Relaxed structures from a DFT study of the fcc Cu(111) / 6.8 Cl atoms per nm² / hcp Ru(0001) junction

They can include metastable forms and reference structures, such as a clean host or a free molecule. Learned potentials proposed many of the starting structures, and made any amorphous part.

One of the parted halves (Cl4Cu16Ru60), relaxed in r2SCAN with the first 24 atoms held:
80
Lattice="9.2419 0 0 -4.621 8.0038 0 0 0 35" pbc="T T F"
Ru 4.398 0.143 25.46
Ru 9.019 0.143 25.46
Ru 2.087 1.477 25.46
Ru 6.708 1.477 25.46
Ru -0.223 2.811 25.46
Ru 4.398 2.811 25.46
Ru 2.087 4.145 25.46
Ru 6.708 4.145 25.46
Ru -0.223 5.479 25.46
Ru 4.398 5.479 25.46
Ru -2.534 6.813 25.46
Ru 2.087 6.813 25.46
Ru 1.317 0.143 27.606
Ru 5.938 0.143 27.606
Ru 3.628 1.477 27.606
Ru 8.248 1.477 27.606
Ru 1.317 2.811 27.606
Ru 5.938 2.811 27.606
Ru -0.993 4.145 27.606
Ru 3.628 4.145 27.606
Ru 1.317 5.479 27.606
Ru 5.938 5.479 27.606
Ru -0.993 6.813 27.606
Ru 3.628 6.813 27.606
Cl 4.142 2.819 13.272
Cl 0.452 2.813 14.19
Cu 5.368 1.631 14.95
Cl 5.417 6.312 14.903
Cl 0.808 7.327 14.897
Cu -1.626 2.817 15.027
Cu 2.707 2.813 15.048
Cu 5.363 4.001 14.952
Cu 4.343 0.191 16.886
Cu 6.755 1.538 16.948
Cu -0.099 2.81 16.922
Cu 4.368 2.812 16.922
Cu 6.753 4.089 16.948
Cu 4.34 5.433 16.888
Cu -2.524 6.798 16.893
Cu 2.094 6.829 16.893
Cu 8.998 0.202 16.95
Cu 2.1 1.468 16.98
Cu 2.099 4.156 16.98
Cu -0.244 5.42 16.951
Ru -0.994 6.819 19.038
Ru 3.626 6.808 19.039
Ru 1.321 0.131 19.058
Ru 5.943 0.147 19.06
Ru 3.649 1.462 19.068
Ru 8.258 1.485 19.064
Ru 1.32 2.811 19.093
Ru 5.933 2.811 19.09
Ru -0.984 4.137 19.064
Ru 3.649 4.161 19.068
Ru 1.321 5.492 19.057
Ru 5.943 5.477 19.059
Ru 4.403 0.144 21.143
Ru 9.025 0.138 21.146
Ru -0.216 2.811 21.149
Ru 4.399 2.811 21.15
Ru -0.217 5.484 21.145
Ru 4.403 5.479 21.143
Ru 2.09 1.475 21.162
Ru 6.712 1.475 21.155
Ru 2.09 4.148 21.162
Ru 6.712 4.147 21.155
Ru -2.526 6.813 21.154
Ru 2.095 6.814 21.155
Ru 1.322 0.143 23.306
Ru 5.943 0.142 23.309
Ru 3.632 1.476 23.313
Ru 8.255 1.476 23.31
Ru 1.323 2.811 23.312
Ru 5.943 2.811 23.315
Ru -0.987 4.147 23.31
Ru 3.632 4.146 23.313
Ru 1.322 5.48 23.306
Ru 5.943 5.481 23.309
Ru -0.987 6.813 23.307
Ru 3.633 6.814 23.307

One of the parted halves (Cl3Cu68), relaxed in r2SCAN with the first 26 atoms held:
71
Lattice="9.2419 0 0 -4.621 8.0038 0 0 0 35" pbc="T T F"
Cu 5.332 0.205 6.5
Cu 2.844 0.821 6.5
Cu 0.355 1.437 6.5
Cu 7.109 2.052 6.5
Cu 4.621 2.668 6.5
Cu 2.133 3.284 6.5
Cu -0.355 3.899 6.5
Cu 6.398 4.515 6.5
Cu 3.91 5.131 6.5
Cu 1.422 5.746 6.5
Cu -1.066 6.362 6.5
Cu -3.555 6.978 6.5
Cu 3.199 7.593 6.5
Cu 1.422 0.41 8.544
Cu 8.176 1.026 8.544
Cu 5.687 1.642 8.544
Cu 3.199 2.257 8.544
Cu 0.711 2.873 8.544
Cu -1.777 3.489 8.544
Cu 4.976 4.104 8.544
Cu 2.488 4.72 8.544
Cu 0 5.336 8.544
Cu -2.488 5.952 8.544
Cu 4.266 6.567 8.544
Cu 1.777 7.183 8.544
Cu -0.711 7.799 8.544
Cu 9.24 0.001 10.611
Cu 6.748 0.609 10.588
Cu 4.255 1.226 10.575
Cu 1.765 1.838 10.582
Cu -0.71 2.45 10.574
Cu 6.045 3.065 10.581
Cu 3.552 3.708 10.576
Cu 1.067 4.311 10.567
Cu -1.418 4.918 10.575
Cu 5.329 5.55 10.565
Cu 2.846 6.166 10.575
Cu 0.346 6.775 10.574
Cu -2.143 7.387 10.587
Cu 5.316 0.211 12.614
Cu 2.803 0.817 12.647
Cu 7.124 2.036 12.639
Cu 4.607 2.67 12.582
Cu 2.12 3.27 12.588
Cu -0.354 3.884 12.601
Cu 6.384 4.517 12.576
Cu 3.916 5.168 12.627
Cu 1.423 5.746 12.588
Cu -1.092 6.363 12.607
Cu 0.362 1.439 12.685
Cu -3.551 6.985 12.665
Cu 3.208 7.603 12.653
Cu 5.645 1.641 14.637
Cu 3.198 2.267 14.596
Cu -1.784 3.475 14.632
Cu 4.969 4.116 14.602
Cu 2.489 4.725 14.62
Cu 0.002 5.375 14.606
Cu -2.47 5.878 14.643
Cu 1.739 7.175 14.618
Cu -0.712 7.788 14.604
Cu 8.112 1.085 14.718
Cu 0.726 2.95 14.663
Cu 4.258 6.52 14.705
Cl 0.043 0.03 16.325
Cu 6.036 3.208 16.552
Cu 3.48 3.676 16.557
Cu 1.174 4.467 16.594
Cu -1.346 4.846 16.565
Cl 4.718 3.171 18.301
Cl -0.092 4.776 18.361

One of the parted halves (Cl2Ru60), relaxed in r2SCAN with the first 24 atoms held:
62
Lattice="9.2419 0 0 -4.621 8.0038 0 0 0 35" pbc="T T F"
Ru 4.398 0.143 25.46
Ru 9.019 0.143 25.46
Ru 2.087 1.477 25.46
Ru 6.708 1.477 25.46
Ru -0.223 2.811 25.46
Ru 4.398 2.811 25.46
Ru 2.087 4.145 25.46
Ru 6.708 4.145 25.46
Ru -0.223 5.479 25.46
Ru 4.398 5.479 25.46
Ru -2.534 6.813 25.46
Ru 2.087 6.813 25.46
Ru 1.317 0.143 27.606
Ru 5.938 0.143 27.606
Ru 3.628 1.477 27.606
Ru 8.248 1.477 27.606
Ru 1.317 2.811 27.606
Ru 5.938 2.811 27.606
Ru -0.993 4.145 27.606
Ru 3.628 4.145 27.606
Ru 1.317 5.479 27.606
Ru 5.938 5.479 27.606
Ru -0.993 6.813 27.606
Ru 3.628 6.813 27.606
Cl -1.764 5.482 17.121
Cl 2.857 5.478 17.124
Ru 1.316 0.177 19.09
Ru 5.937 0.177 19.091
Ru 3.619 1.478 19.088
Ru 8.241 1.477 19.088
Ru 1.316 2.778 19.09
Ru 5.937 2.777 19.09
Ru -0.996 4.126 19.068
Ru 3.626 4.126 19.069
Ru 1.335 5.479 19.082
Ru 5.956 5.479 19.082
Ru -0.996 6.832 19.069
Ru 3.626 6.832 19.069
Ru 4.401 0.149 21.147
Ru 9.021 0.149 21.148
Ru -0.22 2.805 21.148
Ru 4.401 2.805 21.148
Ru -0.223 5.479 21.149
Ru 4.398 5.479 21.149
Ru 2.086 1.477 21.152
Ru 6.707 1.477 21.152
Ru 2.088 4.139 21.152
Ru 6.71 4.139 21.152
Ru -2.533 6.82 21.152
Ru 2.089 6.819 21.152
Ru 1.322 0.142 23.317
Ru 5.943 0.142 23.317
Ru 3.633 1.477 23.325
Ru 8.253 1.477 23.325
Ru 1.322 2.813 23.317
Ru 5.943 2.813 23.317
Ru -0.987 4.145 23.314
Ru 3.634 4.145 23.314
Ru 1.319 5.479 23.307
Ru 5.94 5.479 23.306
Ru -0.987 6.813 23.314
Ru 3.634 6.813 23.314

One of the parted halves (Cl4Cu68), relaxed in r2SCAN with the first 26 atoms held:
72
Lattice="9.2419 0 0 -4.621 8.0038 0 0 0 35" pbc="T T F"
Cu 5.332 0.205 6.5
Cu 2.844 0.821 6.5
Cu 0.355 1.437 6.5
Cu 7.109 2.052 6.5
Cu 4.621 2.668 6.5
Cu 2.133 3.284 6.5
Cu -0.355 3.899 6.5
Cu 6.398 4.515 6.5
Cu 3.91 5.131 6.5
Cu 1.422 5.746 6.5
Cu -1.066 6.362 6.5
Cu -3.555 6.978 6.5
Cu 3.199 7.593 6.5
Cu 1.422 0.41 8.544
Cu 8.176 1.026 8.544
Cu 5.687 1.642 8.544
Cu 3.199 2.257 8.544
Cu 0.711 2.873 8.544
Cu -1.777 3.489 8.544
Cu 4.976 4.104 8.544
Cu 2.488 4.72 8.544
Cu 0 5.336 8.544
Cu -2.488 5.952 8.544
Cu 4.266 6.567 8.544
Cu 1.777 7.183 8.544
Cu -0.711 7.799 8.544
Cu 6.732 0.606 10.597
Cu 4.257 1.215 10.578
Cu 1.766 1.831 10.577
Cu -0.712 2.451 10.566
Cu 6.047 3.076 10.591
Cu 3.557 3.701 10.567
Cu 1.065 4.317 10.569
Cu -1.42 4.924 10.574
Cu 5.33 5.545 10.564
Cu 2.841 6.163 10.576
Cu 0.347 6.776 10.582
Cu -2.143 7.382 10.595
Cu 4.618 7.998 10.597
Cu 2.807 0.807 12.649
Cu 7.118 2.043 12.622
Cu 4.606 2.658 12.578
Cu 2.126 3.263 12.563
Cu -0.355 3.891 12.578
Cu 6.403 4.535 12.607
Cu 3.912 5.146 12.613
Cu 1.436 5.762 12.614
Cu -1.085 6.365 12.629
Cu 3.199 7.602 12.637
Cu 5.302 0.194 12.683
Cu 0.354 1.414 12.666
Cu -3.567 6.98 12.667
Cu 5.649 1.695 14.642
Cu 3.188 2.281 14.595
Cu 0.716 2.883 14.589
Cu -1.742 3.496 14.643
Cu 4.975 4.11 14.601
Cu 2.479 4.668 14.626
Cu 0.038 5.322 14.592
Cu 8.123 1.096 14.672
Cu -2.517 5.894 14.667
Cu 4.235 6.497 14.659
Cu 1.753 7.168 14.694
Cu -0.702 7.827 14.692
Cl -2.014 7.283 16.509
Cl 3.378 7.662 16.455
Cu 6.088 3.262 16.559
Cu 3.518 3.649 16.569
Cu 1.128 4.213 16.56
Cu -1.337 4.979 16.62
Cl 4.789 3.273 18.32
Cl -0.092 4.389 18.358

One of the parted halves (ClRu60), relaxed in r2SCAN with the first 24 atoms held:
61
Lattice="9.2419 0 0 -4.621 8.0038 0 0 0 35" pbc="T T F"
Ru 4.398 0.143 25.46
Ru 9.019 0.143 25.46
Ru 2.087 1.477 25.46
Ru 6.708 1.477 25.46
Ru -0.223 2.811 25.46
Ru 4.398 2.811 25.46
Ru 2.087 4.145 25.46
Ru 6.708 4.145 25.46
Ru -0.223 5.479 25.46
Ru 4.398 5.479 25.46
Ru -2.534 6.813 25.46
Ru 2.087 6.813 25.46
Ru 1.317 0.143 27.606
Ru 5.938 0.143 27.606
Ru 3.628 1.477 27.606
Ru 8.248 1.477 27.606
Ru 1.317 2.811 27.606
Ru 5.938 2.811 27.606
Ru -0.993 4.145 27.606
Ru 3.628 4.145 27.606
Ru 1.317 5.479 27.606
Ru 5.938 5.479 27.606
Ru -0.993 6.813 27.606
Ru 3.628 6.813 27.606
Cl 2.862 5.48 17.122
Ru 1.336 0.146 19.083
Ru 5.923 0.173 19.088
Ru 3.626 1.464 19.084
Ru 8.247 1.491 19.084
Ru 1.302 2.782 19.088
Ru 5.957 2.809 19.083
Ru -0.998 4.135 19.083
Ru 3.637 4.136 19.064
Ru 1.309 5.479 19.064
Ru 5.973 5.479 19.089
Ru -0.998 6.824 19.084
Ru 3.638 6.822 19.064
Ru 9.024 0.148 21.15
Ru 4.403 2.806 21.149
Ru -0.227 5.479 21.15
Ru 4.398 0.144 21.151
Ru 2.088 1.475 21.152
Ru 6.709 1.48 21.152
Ru -0.223 2.81 21.151
Ru 2.087 4.14 21.152
Ru 6.712 4.146 21.151
Ru 4.406 5.479 21.152
Ru -2.53 6.813 21.151
Ru 2.087 6.818 21.153
Ru 1.321 0.143 23.32
Ru 5.945 0.142 23.311
Ru 3.633 1.479 23.319
Ru 8.254 1.476 23.319
Ru 1.324 2.813 23.311
Ru 5.942 2.812 23.32
Ru -0.987 4.147 23.321
Ru 3.634 4.144 23.308
Ru 1.321 5.479 23.307
Ru 5.942 5.479 23.311
Ru -0.987 6.812 23.321
Ru 3.634 6.814 23.307

One of the parted halves (Cl2Cu68), relaxed in r2SCAN with the first 26 atoms held:
70
Lattice="9.2419 0 0 -4.621 8.0038 0 0 0 35" pbc="T T F"
Cu 5.332 0.205 6.5
Cu 2.844 0.821 6.5
Cu 0.355 1.437 6.5
Cu 7.109 2.052 6.5
Cu 4.621 2.668 6.5
Cu 2.133 3.284 6.5
Cu -0.355 3.899 6.5
Cu 6.398 4.515 6.5
Cu 3.91 5.131 6.5
Cu 1.422 5.746 6.5
Cu -1.066 6.362 6.5
Cu -3.555 6.978 6.5
Cu 3.199 7.593 6.5
Cu 1.422 0.41 8.544
Cu 8.176 1.026 8.544
Cu 5.687 1.642 8.544
Cu 3.199 2.257 8.544
Cu 0.711 2.873 8.544
Cu -1.777 3.489 8.544
Cu 4.976 4.104 8.544
Cu 2.488 4.72 8.544
Cu 0 5.336 8.544
Cu -2.488 5.952 8.544
Cu 4.266 6.567 8.544
Cu 1.777 7.183 8.544
Cu -0.711 7.799 8.544
Cu 0.001 0.003 10.608
Cu 6.746 0.611 10.587
Cu 4.253 1.228 10.58
Cu 1.767 1.839 10.592
Cu -0.706 2.449 10.577
Cu 6.038 3.073 10.569
Cu 3.552 3.697 10.568
Cu 1.065 4.31 10.565
Cu -1.416 4.922 10.572
Cu 5.333 5.555 10.569
Cu 2.846 6.167 10.575
Cu 0.348 6.775 10.575
Cu -2.141 7.391 10.592
Cu 5.317 0.21 12.62
Cu 7.104 2.064 12.603
Cu 4.613 2.672 12.6
Cu 2.125 3.28 12.596
Cu -0.352 3.889 12.603
Cu 6.391 4.519 12.578
Cu 3.914 5.138 12.594
Cu 1.423 5.748 12.592
Cu -1.086 6.365 12.609
Cu 3.202 7.604 12.631
Cu 2.811 0.823 12.661
Cu 0.371 1.436 12.699
Cu -3.547 6.994 12.673
Cu 8.112 1.044 14.628
Cu 3.203 2.277 14.613
Cu -1.774 3.462 14.64
Cu 4.975 4.146 14.616
Cu 2.498 4.737 14.632
Cu 0.008 5.38 14.605
Cu -2.482 5.896 14.641
Cu 4.233 6.564 14.615
Cu 1.777 7.188 14.646
Cu -0.7 7.786 14.612
Cu 5.662 1.642 14.653
Cu 0.722 2.935 14.665
Cu 6.041 3.211 16.56
Cu 3.488 3.697 16.569
Cu 1.167 4.457 16.592
Cu -1.355 4.871 16.556
Cl 4.72 3.166 18.311
Cl -0.1 4.809 18.355

One of the parted halves (Cl3Ru60), relaxed in r2SCAN with the first 24 atoms held:
63
Lattice="9.2419 0 0 -4.621 8.0038 0 0 0 35" pbc="T T F"
Ru 4.398 0.143 25.46
Ru 9.019 0.143 25.46
Ru 2.087 1.477 25.46
Ru 6.708 1.477 25.46
Ru -0.223 2.811 25.46
Ru 4.398 2.811 25.46
Ru 2.087 4.145 25.46
Ru 6.708 4.145 25.46
Ru -0.223 5.479 25.46
Ru 4.398 5.479 25.46
Ru -2.534 6.813 25.46
Ru 2.087 6.813 25.46
Ru 1.317 0.143 27.606
Ru 5.938 0.143 27.606
Ru 3.628 1.477 27.606
Ru 8.248 1.477 27.606
Ru 1.317 2.811 27.606
Ru 5.938 2.811 27.606
Ru -0.993 4.145 27.606
Ru 3.628 4.145 27.606
Ru 1.317 5.479 27.606
Ru 5.938 5.479 27.606
Ru -0.993 6.813 27.606
Ru 3.628 6.813 27.606
Cl 7.486 2.812 17.122
Cl 0.549 6.819 17.122
Cl 5.168 6.808 17.121
Ru 5.922 0.138 19.084
Ru 1.329 0.159 19.072
Ru 3.616 1.503 19.092
Ru 8.255 1.497 19.085
Ru 1.346 2.812 19.093
Ru 5.922 2.812 19.073
Ru -0.987 4.126 19.085
Ru 3.616 4.121 19.092
Ru 1.329 5.465 19.073
Ru 5.921 5.486 19.083
Ru -0.978 6.828 19.084
Ru 3.643 6.8 19.084
Ru 9.023 0.146 21.147
Ru 2.093 1.484 21.146
Ru 6.708 1.478 21.147
Ru 4.391 2.812 21.147
Ru 2.093 4.139 21.146
Ru 6.708 4.145 21.147
Ru -0.219 5.478 21.147
Ru -2.531 6.817 21.147
Ru 2.089 6.81 21.147
Ru 4.397 0.15 21.15
Ru -0.215 2.812 21.153
Ru 4.397 5.474 21.15
Ru 1.321 0.144 23.318
Ru 5.944 0.144 23.313
Ru 3.632 1.477 23.322
Ru 8.252 1.476 23.312
Ru 1.32 2.812 23.322
Ru 5.941 2.811 23.318
Ru -0.989 4.147 23.312
Ru 3.632 4.146 23.322
Ru 1.321 5.479 23.318
Ru 5.944 5.479 23.313
Ru -0.991 6.813 23.312
Ru 3.63 6.814 23.311

One of the parted halves (Cl2Cu68), relaxed in r2SCAN with the first 26 atoms held:
70
Lattice="9.2419 0 0 -4.621 8.0038 0 0 0 35" pbc="T T F"
Cu 5.332 0.205 6.5
Cu 2.844 0.821 6.5
Cu 0.355 1.437 6.5
Cu 7.109 2.052 6.5
Cu 4.621 2.668 6.5
Cu 2.133 3.284 6.5
Cu -0.355 3.899 6.5
Cu 6.398 4.515 6.5
Cu 3.91 5.131 6.5
Cu 1.422 5.746 6.5
Cu -1.066 6.362 6.5
Cu -3.555 6.978 6.5
Cu 3.199 7.593 6.5
Cu 1.422 0.41 8.544
Cu 8.176 1.026 8.544
Cu 5.687 1.642 8.544
Cu 3.199 2.257 8.544
Cu 0.711 2.873 8.544
Cu -1.777 3.489 8.544
Cu 4.976 4.104 8.544
Cu 2.488 4.72 8.544
Cu 0 5.336 8.544
Cu -2.488 5.952 8.544
Cu 4.266 6.567 8.544
Cu 1.777 7.183 8.544
Cu -0.711 7.799 8.544
Cu 6.753 0.614 10.589
Cu 4.262 1.231 10.584
Cu 1.773 1.849 10.58
Cu -0.714 2.459 10.576
Cu 6.043 3.075 10.569
Cu 3.555 3.696 10.578
Cu 1.07 4.314 10.565
Cu -1.42 4.93 10.575
Cu 5.33 5.546 10.577
Cu 2.84 6.162 10.582
Cu 0.351 6.78 10.58
Cu -2.142 7.393 10.585
Cu -4.617 8.002 10.597
Cu 5.326 0.22 12.627
Cu 2.834 0.839 12.627
Cu 0.353 1.441 12.625
Cu 7.109 2.062 12.623
Cu 4.625 2.672 12.61
Cu 2.129 3.292 12.608
Cu -0.346 3.905 12.593
Cu 6.397 4.514 12.603
Cu 3.907 5.138 12.609
Cu 1.41 5.757 12.61
Cu -1.086 6.372 12.613
Cu 3.205 7.594 12.633
Cu -3.548 6.955 12.654
Cu 1.424 0.392 14.639
Cu 0.722 2.854 14.63
Cu -1.752 3.481 14.629
Cu 4.952 4.11 14.625
Cu 2.453 4.748 14.623
Cu -0.008 5.384 14.61
Cu 1.771 7.212 14.632
Cu -0.719 7.821 14.631
Cu 8.18 1.022 14.651
Cu 5.684 1.664 14.66
Cu 3.195 2.275 14.664
Cu -2.473 5.921 14.718
Cu 4.256 6.555 14.672
Cu -0.372 3.988 16.541
Cu 3.532 3.882 16.605
Cu 6.391 4.251 16.586
Cl 1.477 3.856 17.699
Cl 5.053 4.068 18.271

One of the parted halves (Cl3Ru60), relaxed in r2SCAN with the first 24 atoms held:
63
Lattice="9.2419 0 0 -4.621 8.0038 0 0 0 35" pbc="T T F"
Ru 4.398 0.143 25.46
Ru 9.019 0.143 25.46
Ru 2.087 1.477 25.46
Ru 6.708 1.477 25.46
Ru -0.223 2.811 25.46
Ru 4.398 2.811 25.46
Ru 2.087 4.145 25.46
Ru 6.708 4.145 25.46
Ru -0.223 5.479 25.46
Ru 4.398 5.479 25.46
Ru -2.534 6.813 25.46
Ru 2.087 6.813 25.46
Ru 1.317 0.143 27.606
Ru 5.938 0.143 27.606
Ru 3.628 1.477 27.606
Ru 8.248 1.477 27.606
Ru 1.317 2.811 27.606
Ru 5.938 2.811 27.606
Ru -0.993 4.145 27.606
Ru 3.628 4.145 27.606
Ru 1.317 5.479 27.606
Ru 5.938 5.479 27.606
Ru -0.993 6.813 27.606
Ru 3.628 6.813 27.606
Cl 2.868 0.143 17.122
Cl 0.549 4.14 17.122
Cl 5.172 4.151 17.122
Ru 1.303 0.143 19.074
Ru 5.968 0.143 19.093
Ru 3.636 1.457 19.085
Ru 8.239 1.452 19.092
Ru 1.302 2.817 19.084
Ru 5.952 2.796 19.073
Ru -0.977 4.131 19.085
Ru 3.645 4.159 19.085
Ru 1.331 5.494 19.073
Ru 5.924 5.472 19.085
Ru -0.985 6.832 19.085
Ru 3.618 6.837 19.092
Ru 9.014 0.143 21.147
Ru 2.088 1.477 21.148
Ru 6.715 1.471 21.146
Ru 4.403 2.809 21.147
Ru 2.091 4.148 21.147
Ru 6.712 4.142 21.148
Ru -0.217 5.481 21.147
Ru -2.533 6.813 21.148
Ru 2.094 6.819 21.146
Ru 4.408 0.143 21.153
Ru -0.223 2.805 21.151
Ru 4.398 5.484 21.151
Ru 1.321 0.143 23.318
Ru 5.942 0.143 23.322
Ru 3.632 1.479 23.312
Ru 8.254 1.478 23.322
Ru 1.324 2.811 23.313
Ru 5.942 2.811 23.319
Ru -0.991 4.146 23.312
Ru 3.631 4.144 23.312
Ru 1.321 5.479 23.318
Ru 5.945 5.48 23.313
Ru -0.988 6.811 23.312
Ru 3.633 6.813 23.322

One of the parted halves (Cl3Cu68), relaxed in r2SCAN with the first 26 atoms held:
71
Lattice="9.2419 0 0 -4.621 8.0038 0 0 0 35" pbc="T T F"
Cu 5.332 0.205 6.5
Cu 2.844 0.821 6.5
Cu 0.355 1.437 6.5
Cu 7.109 2.052 6.5
Cu 4.621 2.668 6.5
Cu 2.133 3.284 6.5
Cu -0.355 3.899 6.5
Cu 6.398 4.515 6.5
Cu 3.91 5.131 6.5
Cu 1.422 5.746 6.5
Cu -1.066 6.362 6.5
Cu -3.555 6.978 6.5
Cu 3.199 7.593 6.5
Cu 1.422 0.41 8.544
Cu 8.176 1.026 8.544
Cu 5.687 1.642 8.544
Cu 3.199 2.257 8.544
Cu 0.711 2.873 8.544
Cu -1.777 3.489 8.544
Cu 4.976 4.104 8.544
Cu 2.488 4.72 8.544
Cu 0 5.336 8.544
Cu -2.488 5.952 8.544
Cu 4.266 6.567 8.544
Cu 1.777 7.183 8.544
Cu -0.711 7.799 8.544
Cu 6.755 0.611 10.586
Cu 4.251 1.226 10.587
Cu 1.77 1.844 10.577
Cu -0.711 2.452 10.575
Cu 6.051 3.066 10.576
Cu 3.558 3.704 10.583
Cu 1.071 4.312 10.561
Cu -1.423 4.927 10.573
Cu 5.329 5.548 10.576
Cu 2.842 6.163 10.581
Cu 0.349 6.78 10.576
Cu -2.147 7.39 10.584
Cu -4.617 8.001 10.601
Cu 5.327 0.221 12.612
Cu 2.81 0.828 12.649
Cu 0.349 1.43 12.647
Cu 7.124 2.04 12.647
Cu 4.623 2.667 12.59
Cu 2.13 3.284 12.592
Cu -0.349 3.899 12.579
Cu 6.391 4.513 12.591
Cu 3.913 5.16 12.631
Cu 1.413 5.754 12.597
Cu -1.09 6.371 12.604
Cu -3.553 6.961 12.68
Cu 3.216 7.594 12.651
Cu 5.662 1.661 14.649
Cu 3.203 2.283 14.649
Cu 0.729 2.901 14.605
Cu -1.757 3.489 14.617
Cu 4.958 4.085 14.61
Cu 2.445 4.735 14.609
Cu -0.003 5.381 14.596
Cu 1.734 7.199 14.604
Cu -0.706 7.812 14.622
Cu 1.487 0.411 14.703
Cu 8.129 1.062 14.713
Cu -2.44 5.883 14.699
Cu 4.238 6.478 14.738
Cl 0.02 0.002 16.48
Cu -0.387 4.012 16.534
Cu 3.529 3.876 16.592
Cu 6.378 4.229 16.58
Cl 1.466 3.832 17.675
Cl 5.042 4.05 18.264

One of the parted halves (Cl2Ru60), relaxed in r2SCAN with the first 24 atoms held:
62
Lattice="9.2419 0 0 -4.621 8.0038 0 0 0 35" pbc="T T F"
Ru 4.398 0.143 25.46
Ru 9.019 0.143 25.46
Ru 2.087 1.477 25.46
Ru 6.708 1.477 25.46
Ru -0.223 2.811 25.46
Ru 4.398 2.811 25.46
Ru 2.087 4.145 25.46
Ru 6.708 4.145 25.46
Ru -0.223 5.479 25.46
Ru 4.398 5.479 25.46
Ru -2.534 6.813 25.46
Ru 2.087 6.813 25.46
Ru 1.317 0.143 27.606
Ru 5.938 0.143 27.606
Ru 3.628 1.477 27.606
Ru 8.248 1.477 27.606
Ru 1.317 2.811 27.606
Ru 5.938 2.811 27.606
Ru -0.993 4.145 27.606
Ru 3.628 4.145 27.606
Ru 1.317 5.479 27.606
Ru 5.938 5.479 27.606
Ru -0.993 6.813 27.606
Ru 3.628 6.813 27.606
Cl 0.546 4.146 17.123
Cl 5.168 4.145 17.123
Ru 1.312 0.143 19.087
Ru 5.932 0.143 19.088
Ru 3.627 1.444 19.091
Ru 8.248 1.444 19.091
Ru 1.315 2.791 19.069
Ru 5.937 2.792 19.069
Ru -0.974 4.145 19.082
Ru 3.647 4.145 19.082
Ru 1.316 5.498 19.069
Ru 5.937 5.498 19.069
Ru -0.993 6.846 19.091
Ru 3.627 6.846 19.091
Ru 2.09 1.471 21.148
Ru 6.712 1.472 21.148
Ru 2.089 4.145 21.149
Ru 6.709 4.145 21.149
Ru -2.53 6.819 21.148
Ru 2.091 6.819 21.148
Ru 4.397 0.143 21.151
Ru 9.018 0.143 21.152
Ru -0.222 2.805 21.152
Ru 4.399 2.805 21.152
Ru -0.221 5.485 21.152
Ru 4.399 5.485 21.152
Ru 1.322 0.143 23.325
Ru 5.943 0.143 23.325
Ru 3.632 1.479 23.317
Ru 8.253 1.479 23.317
Ru 1.324 2.811 23.314
Ru 5.944 2.812 23.314
Ru -0.991 4.145 23.307
Ru 3.63 4.145 23.307
Ru 1.323 5.479 23.314
Ru 5.945 5.479 23.314
Ru -0.989 6.812 23.317
Ru 3.632 6.812 23.317

One of the parted halves (Cl4Cu68), relaxed in r2SCAN with the first 26 atoms held:
72
Lattice="9.2419 0 0 -4.621 8.0038 0 0 0 35" pbc="T T F"
Cu 5.332 0.205 6.5
Cu 2.844 0.821 6.5
Cu 0.355 1.437 6.5
Cu 7.109 2.052 6.5
Cu 4.621 2.668 6.5
Cu 2.133 3.284 6.5
Cu -0.355 3.899 6.5
Cu 6.398 4.515 6.5
Cu 3.91 5.131 6.5
Cu 1.422 5.746 6.5
Cu -1.066 6.362 6.5
Cu -3.555 6.978 6.5
Cu 3.199 7.593 6.5
Cu 1.422 0.41 8.544
Cu 8.176 1.026 8.544
Cu 5.687 1.642 8.544
Cu 3.199 2.257 8.544
Cu 0.711 2.873 8.544
Cu -1.777 3.489 8.544
Cu 4.976 4.104 8.544
Cu 2.488 4.72 8.544
Cu 0 5.336 8.544
Cu -2.488 5.952 8.544
Cu 4.266 6.567 8.544
Cu 1.777 7.183 8.544
Cu -0.711 7.799 8.544
Cu 6.752 0.608 10.589
Cu 4.251 1.225 10.592
Cu 1.771 1.838 10.576
Cu -0.719 2.452 10.571
Cu 6.049 3.064 10.574
Cu 3.567 3.698 10.589
Cu 1.075 4.318 10.56
Cu -1.424 4.935 10.573
Cu 5.327 5.548 10.574
Cu 2.839 6.162 10.578
Cu 0.346 6.781 10.578
Cu -2.148 7.392 10.583
Cu 4.617 7.995 10.602
Cu 5.327 0.217 12.636
Cu 0.345 1.428 12.625
Cu 4.638 2.648 12.614
Cu 2.131 3.283 12.575
Cu -0.351 3.897 12.558
Cu 6.392 4.515 12.577
Cu 3.913 5.159 12.621
Cu 1.412 5.77 12.61
Cu -1.086 6.388 12.619
Cu 2.823 0.819 12.669
Cu 7.107 2.033 12.661
Cu -3.561 6.962 12.669
Cu 3.195 7.591 12.671
Cu 3.176 2.316 14.636
Cu 0.725 2.899 14.583
Cu -1.753 3.495 14.604
Cu 4.957 4.099 14.597
Cu 2.444 4.726 14.598
Cu -0.024 5.334 14.575
Cu 1.461 0.419 14.69
Cu 8.172 1.079 14.696
Cu 5.673 1.709 14.724
Cu -2.465 5.88 14.679
Cu 4.246 6.471 14.735
Cu 1.761 7.153 14.663
Cu -0.752 7.792 14.679
Cl 5.33 0.172 16.487
Cu -0.378 3.977 16.53
Cl -4.611 7.998 16.477
Cu 3.541 3.922 16.589
Cu 6.386 4.228 16.567
Cl 1.481 3.856 17.668
Cl 5.057 4.081 18.257
